Relaxed surfaces of Ba2TaCdO6 (Fm-3m)

Miller indices refer to the conventional cell with roughly a = 8.4 Å. A slab's termination, or an adsorbate's site, needn't be the most stable one. Unless it was free, the lattice is the bulk crystal's, which may come from another functional.

A (331) slab (12 Ba, 6 Cd, 36 O and 6 Ta atoms), relaxed in r2SCAN with the first 24 atoms held:
60
Lattice="5.9299 0 0 2.965 12.9239 0 0 0 27.3435" pbc="T T F"
O 2.965 2.838 11.637
Ba 5.93 2.721 11.665
O 4.533 9.202 11.748
O 7.327 9.202 11.748
Cd 2.965 0.68 12.146
O 1.568 5.082 12.544
O 4.362 5.082 12.544
Ba 2.965 11.564 12.627
O 5.93 11.446 12.655
Ta 5.93 9.523 13.108
Ba 2.965 7.482 13.589
O 5.93 7.6 13.561
O 1.397 1.04 13.672
O 4.533 1.04 13.672
Cd 5.93 5.442 14.07
O 4.533 9.843 14.468
O 7.327 9.843 14.468
O 5.93 3.284 14.578
Ba 2.965 3.401 14.551
Ta 5.93 1.36 15.032
Ba 5.93 12.244 15.513
O 2.965 12.361 15.485
O 1.568 5.801 15.596
O 4.362 5.801 15.596
O 4.654 12.668 8.23
O 5.592 1.682 8.386
Cd 5.913 3.787 8.52
O 4.717 8.115 8.677
O 5.989 8.451 8.651
Ba 2.979 1.978 8.954
Ta 3.107 12.867 9.249
O 2.777 10.97 9.512
O 1.56 4.274 9.79
O 4.394 4.404 9.822
Ba 5.941 10.905 9.849
Cd 2.983 8.833 10.237
O 4.282 0.229 10.258
O 2.872 6.696 10.729
O 1.102 0.422 10.76
Ba 5.937 6.717 10.887
Ta 2.97 4.788 11.181
Cd 2.984 10.202 15.998
O 4.421 1.523 16.321
Ba 5.946 7.99 16.35
O 1.328 1.644 16.545
O 2.908 8.093 16.502
Ta 2.954 6.102 17.025
O 2.81 4.217 17.435
O 4.824 10.344 17.475
Ba 5.902 4.319 17.566
Cd 3.037 2.111 17.939
O 4.404 6.561 18.223
Ba 5.883 0.235 18.326
O 1.578 6.668 18.261
O 7.659 10.596 18.39
O 5.657 12.83 18.795
Ta 5.879 10.974 18.861
O 4.86 2.38 18.978
Ba 3.195 8.527 19.324
O 5.226 10.078 20.297

A (331) slab (12 Ba, 6 Cd, 36 O and 6 Ta atoms), relaxed in r2SCAN with the first 24 atoms held:
60
Lattice="5.9299 0 0 2.965 12.9239 0 0 0 27.2606" pbc="T T F"
O 2.965 4.199 11.637
Ba 5.93 4.081 11.665
O 4.533 10.563 11.748
O 7.327 10.563 11.748
Cd 2.965 2.041 12.146
O 1.568 6.442 12.544
O 4.362 6.442 12.544
Ba 0 0 12.627
O 5.93 12.807 12.655
Ta 5.93 10.883 13.108
Ba 2.965 8.843 13.589
O 5.93 8.96 13.561
O 1.397 2.4 13.672
O 4.533 2.4 13.672
Cd 5.93 6.802 14.07
O 4.533 11.204 14.468
O 7.327 11.204 14.468
O 5.93 4.644 14.578
Ba 2.965 4.761 14.551
Ta 5.93 2.721 15.032
Ba 2.965 0.68 15.513
O 5.93 0.797 15.485
O 4.362 7.162 15.596
O 7.498 7.162 15.596
O 1.567 1.046 8.129
O 4.363 1.046 8.129
Cd 5.93 5.31 8.523
O 5.93 3.249 8.702
O 5.276 9.734 8.693
O 6.584 9.734 8.693
Ba 2.965 3.157 8.867
Ta 5.93 1.238 9.118
O 2.965 12.285 9.739
Ba 5.93 12.308 9.687
O 1.555 5.841 9.809
O 4.375 5.841 9.809
Cd 2.965 10.191 10.245
O 1.256 1.735 10.729
O 4.674 1.735 10.729
O 2.965 8.103 10.799
Ba 5.93 8.078 10.906
Ta 2.965 6.153 11.15
Cd 2.965 11.535 15.949
Ba 5.93 9.388 16.32
O 1.361 2.917 16.547
O 4.569 2.917 16.547
O 2.965 9.453 16.564
Ta 2.965 7.487 17.028
Ba 5.93 5.824 17.348
O 2.965 5.539 17.503
Cd 2.965 3.465 17.875
O 4.44 12.003 17.911
O 7.419 12.003 17.911
Ba 5.93 1.404 18.103
O 4.384 7.945 18.261
O 7.476 7.945 18.261
Ta 5.93 12.47 18.925
O 2.965 1.453 18.99
Ba 2.965 9.866 19.21
O 5.93 11.494 20.43

A (311) slab (10 Ba, 5 Cd, 30 O and 5 Ta atoms), relaxed in r2SCAN with the first 16 atoms held:
50
Lattice="5.9299 0 0 -2.965 9.8336 0 0 0 28.4063" pbc="T T F"
Ta 0 5.364 12.325
O -1.397 6.628 12.921
O 1.397 6.628 12.921
Ba 0 1.788 12.957
O 2.965 1.737 13.066
Cd 2.965 8.046 13.589
O 0 4.521 14.112
Ba 2.965 4.47 14.221
O -1.397 9.464 14.258
O 1.397 9.464 14.258
Ta 2.965 0.894 14.853
O 1.568 2.158 15.449
O 4.362 2.158 15.449
Ba 0 7.152 15.486
O 2.965 7.1 15.595
Cd 0 3.576 16.118
O 0 1.227 8.114
Ba 2.965 1.075 8.163
Cd 0 7.369 8.786
O -1.559 8.71 8.829
O 1.559 8.71 8.829
O 2.965 3.571 9.087
Ba 0 3.428 9.426
Ta 2.965 9.83 9.616
O 0 6.057 10.381
O 1.412 1.163 10.456
O 4.518 1.163 10.456
Ba 2.965 6.178 10.612
Cd 2.965 2.677 11.075
O 2.965 8.798 11.373
O 1.393 4.105 11.731
O 4.537 4.105 11.731
Ba 0 9.045 11.823
O 2.965 0.057 16.631
Ba 2.965 9.68 16.645
O 1.565 4.986 16.768
O 4.365 4.986 16.768
Ta 2.965 6.271 17.502
Ba 2.965 2.746 17.864
O -1.504 7.462 18.031
O 1.504 7.462 18.031
O 0 2.819 18.305
Cd 0 8.995 18.668
O 2.965 5.19 19.072
Ba 0 5.401 19.187
O 1.471 0.652 19.375
O 4.458 0.652 19.375
Ta 0 1.692 19.754
O -0.724 3.033 21.125
O 0.724 3.033 21.125

A (100) slab (12 Ba, 6 Cd, 36 O and 6 Ta atoms), relaxed in r2SCAN with the first 28 atoms held:
60
Lattice="8.3862 0 0 0 8.3862 0 0 0 28.3792" pbc="T T F"
O 0 0 11.973
O 4.193 4.193 11.973
Ba 2.097 2.097 12.093
Ba 6.29 2.097 12.093
Ba 2.097 6.29 12.093
Ba 6.29 6.29 12.093
O 4.193 0 12.214
O 0 4.193 12.214
Cd 0 0 14.19
O 2.217 0 14.19
Ta 4.193 0 14.19
O 6.169 0 14.19
O 4.193 1.976 14.19
O 0 2.217 14.19
Ta 0 4.193 14.19
O 1.976 4.193 14.19
Cd 4.193 4.193 14.19
O 6.41 4.193 14.19
O 0 6.169 14.19
O 4.193 6.41 14.19
O 4.193 0 16.166
O 0 4.193 16.166
Ba 2.097 2.097 16.286
Ba 6.29 2.097 16.286
Ba 2.097 6.29 16.286
Ba 6.29 6.29 16.286
O 0 0 16.407
O 4.193 4.193 16.407
O 7.956 0 8.072
O 4.623 4.193 8.072
Ba 6.29 2.097 8.25
Ba 6.29 6.29 8.25
O 6.238 0 9.819
O 6.341 4.193 9.819
O 1.959 0 9.944
O 2.234 4.193 9.944
Ta 0.097 0 9.956
Cd 4.084 0 10.046
O 8.229 1.967 10.047
O 4.35 2.226 10.047
Cd 0.109 4.193 10.046
Ta 4.096 4.193 9.956
O 4.35 6.16 10.047
O 8.229 6.419 10.047
Cd 4.084 0 18.333
O 8.229 1.967 18.332
O 4.35 2.226 18.332
Cd 0.109 4.193 18.333
O 4.35 6.16 18.332
O 8.229 6.419 18.332
Ta 0.097 0 18.423
O 1.959 0 18.435
O 2.234 4.193 18.435
Ta 4.096 4.193 18.423
O 6.238 0 18.56
O 6.341 4.193 18.56
Ba 6.29 2.097 20.13
Ba 6.29 6.29 20.13
O 7.956 0 20.307
O 4.623 4.193 20.307

A (110) slab (8 Ba, 4 Cd, 24 O and 4 Ta atoms), relaxed in r2SCAN with the first 16 atoms held:
40
Lattice="5.9299 0 0 0 8.3862 0 0 0 27.6598" pbc="T T F"
Ta 0 0 12.433
O 0 1.976 12.433
Ba 2.965 2.097 12.433
Cd 0 4.193 12.433
Ba 2.965 6.29 12.433
O 0 6.41 12.433
O 1.397 0 13.83
O 4.533 0 13.83
O 1.568 4.193 14
O 4.362 4.193 14
Cd 2.965 0 15.398
Ba 0 2.097 15.398
O 2.965 2.217 15.398
Ta 2.965 4.193 15.398
O 2.965 6.169 15.398
Ba 0 6.29 15.398
O 1.25 4.193 8.239
O 4.6 0 8.293
O 4.558 4.193 8.879
Ba 5.848 1.995 9.366
Ta 2.61 4.193 9.422
Ba 5.848 6.391 9.366
Cd 2.952 0 9.506
O 2.754 2.208 9.563
O 2.754 6.178 9.563
O 4.642 4.193 10.377
O 1.295 0 10.881
O 1.806 4.193 11.133
O 4.427 0 11.153
O 1.136 0 16.824
O 1.63 4.193 16.949
O 4.342 4.193 16.882
O 4.296 0 17.392
Ba 3.01 2.029 18.195
Ba 3.01 6.357 18.195
Cd 5.92 4.193 18.33
Ta 0.172 0 18.401
O 5.742 1.945 18.654
O 5.742 6.441 18.654
O 1.703 0 19.465
